Relaxed structures: Pt(111) on YF3(111) (β-YF3 structure)

The metal film is strained to fit the substrate, and the learned potential PET-MAD placed it. DFT then relaxed the substrate's upper half and the film's two nearest planes, with the rest of the film rigid.

The substrate's slab alone (72 F and 24 Y atoms), relaxed in r2SCAN+rVV10:
96
Lattice="2.4516 7.7232 0 -12.9627 7.7232 0 0 0 29.3956" pbc="T T F"
F -8.694 6.795 5.5
F -0.987 6.795 5.5
F -11.909 9.052 5.818
F -4.202 9.052 5.818
F -0.97 3.662 6.091
F -3.184 5.338 6.112
F -6.226 11.386 6.091
F -8.44 13.062 6.112
Y -10.653 7.451 6.529
Y -2.945 7.451 6.529
F -8.822 8.984 6.56
F -1.115 8.984 6.56
F -5.092 3.462 6.693
F -10.348 11.185 6.693
Y -7.254 7.324 7.004
Y 0.453 7.324 7.004
Y -2.931 3.373 7.166
Y -8.186 11.096 7.166
F -1.231 1.601 7.388
F -5.026 6.955 7.369
F -6.487 9.325 7.388
F -10.282 14.678 7.369
Y 0.62 2.959 7.475
Y -4.636 10.682 7.475
F -6.847 5.274 7.773
F 0.86 5.274 7.773
F -9.194 6.739 8.098
F -1.487 6.739 8.098
F -10.951 8.944 8.188
F -3.244 8.944 8.188
F -1.248 3.982 8.595
F -6.503 11.705 8.595
F -3.597 4.926 8.676
F -8.853 12.649 8.676
F -3.288 2.166 9.217
F -6.89 7.483 9.17
F 0.817 7.483 9.17
F -8.543 9.89 9.217
F -5.745 3.548 9.325
F -11 11.271 9.325
Y -5.464 5.787 9.659
Y -10.72 13.51 9.659
F 0.08 1.859 9.787
F -5.176 9.582 9.787
F -11.321 7.111 9.885
F -3.614 7.111 9.885
Y -1.919 5.577 10.059
Y -7.174 13.301 10.059
Y -10.697 9.302 10.375
Y -2.99 9.302 10.375
F -7.43 5.317 10.629
F 0.277 5.317 10.629
F -8.992 7.761 10.596
F -1.285 7.761 10.596
Y -1.881 1.395 10.816
Y -7.136 9.118 10.816
F -1.584 3.598 11.156
F -6.84 11.321 11.156
F -4.062 4.945 11.255
F -5.725 7.387 11.299
F 1.982 7.387 11.299
F -9.317 12.669 11.255
F -9.019 9.959 11.784
F -1.312 9.959 11.784
F -11.381 10.891 11.873
F -3.674 10.891 11.873
F -9.351 5.908 12.283
F -1.644 5.908 12.283
F -11.125 8.141 12.361
F -3.418 8.141 12.361
F -0.513 1.879 12.712
F -5.769 9.602 12.712
Y -0.274 4.183 13.036
Y -5.529 11.906 13.036
F -6.135 5.537 13.074
F 1.572 5.537 13.074
F -7.584 7.918 13.117
F 0.124 7.918 13.118
Y -4.436 3.765 13.304
Y -9.691 11.488 13.304
Y -5.356 7.541 13.453
Y 2.351 7.541 13.453
F -2.274 3.677 13.788
F -7.53 11.401 13.788
F -3.791 5.882 13.887
Y -9.668 7.421 13.922
Y -1.961 7.421 13.922
F -9.046 13.605 13.887
F -9.432 9.53 14.356
F -1.725 9.53 14.356
F -11.64 11.208 14.4
F -3.933 11.208 14.4
F -8.424 5.815 14.663
F -0.717 5.815 14.663
F -11.624 8.066 14.96
F -3.917 8.066 14.96

The strained film alone (72 Pt atoms), relaxed in r2SCAN+rVV10:
72
Lattice="2.4516 7.7232 0 -12.9627 7.7232 0 0 0 29.3956" pbc="T T F"
Pt -0.419 2.058 17.241
Pt -5.013 3.774 17.241
Pt -2.307 4.203 17.241
Pt 0.398 4.632 17.241
Pt -6.901 5.919 17.241
Pt -4.195 6.348 17.241
Pt -1.49 6.777 17.241
Pt 1.215 7.206 17.241
Pt -11.494 7.635 17.241
Pt -8.789 8.065 17.241
Pt -6.083 8.494 17.241
Pt -3.378 8.923 17.241
Pt -0.673 9.352 17.241
Pt -10.677 10.21 17.241
Pt -7.971 10.639 17.241
Pt -5.266 11.068 17.241
Pt -9.86 12.784 17.241
Pt -7.154 13.213 17.241
Pt -1.632 1.031 19.515
Pt -3.52 3.177 19.515
Pt -0.814 3.606 19.515
Pt -8.113 4.893 19.515
Pt -5.408 5.322 19.515
Pt -2.703 5.751 19.515
Pt 0.003 6.18 19.515
Pt -10.001 7.038 19.515
Pt -7.296 7.467 19.515
Pt -4.591 7.896 19.515
Pt -1.885 8.325 19.515
Pt -11.889 9.184 19.515
Pt -9.184 9.613 19.515
Pt -6.479 10.042 19.515
Pt -3.773 10.471 19.515
Pt -11.072 11.758 19.515
Pt -8.367 12.187 19.515
Pt -10.255 14.332 19.515
Pt -0.114 0.444 21.764
Pt -2.002 2.589 21.764
Pt 0.703 3.018 21.764
Pt -6.595 4.306 21.764
Pt -3.89 4.735 21.764
Pt -1.185 5.164 21.764
Pt 1.521 5.593 21.764
Pt -8.483 6.451 21.764
Pt -5.778 6.88 21.764
Pt -3.073 7.309 21.764
Pt -0.367 7.738 21.764
Pt -10.371 8.596 21.764
Pt -7.666 9.025 21.764
Pt -4.961 9.454 21.764
Pt -2.255 9.884 21.764
Pt -9.554 11.171 21.764
Pt -6.849 11.6 21.764
Pt -8.737 13.745 21.764
Pt -0.471 2.017 24.03
Pt -5.064 3.734 24.03
Pt -2.359 4.163 24.03
Pt 0.346 4.592 24.03
Pt -6.952 5.879 24.03
Pt -4.247 6.308 24.03
Pt -1.542 6.737 24.03
Pt 1.164 7.166 24.03
Pt -11.545 7.595 24.03
Pt -8.84 8.024 24.03
Pt -6.135 8.453 24.03
Pt -3.43 8.882 24.03
Pt -0.724 9.312 24.03
Pt -10.728 10.17 24.03
Pt -8.023 10.599 24.03
Pt -5.318 11.028 24.03
Pt -9.911 12.744 24.03
Pt -7.206 13.173 24.03
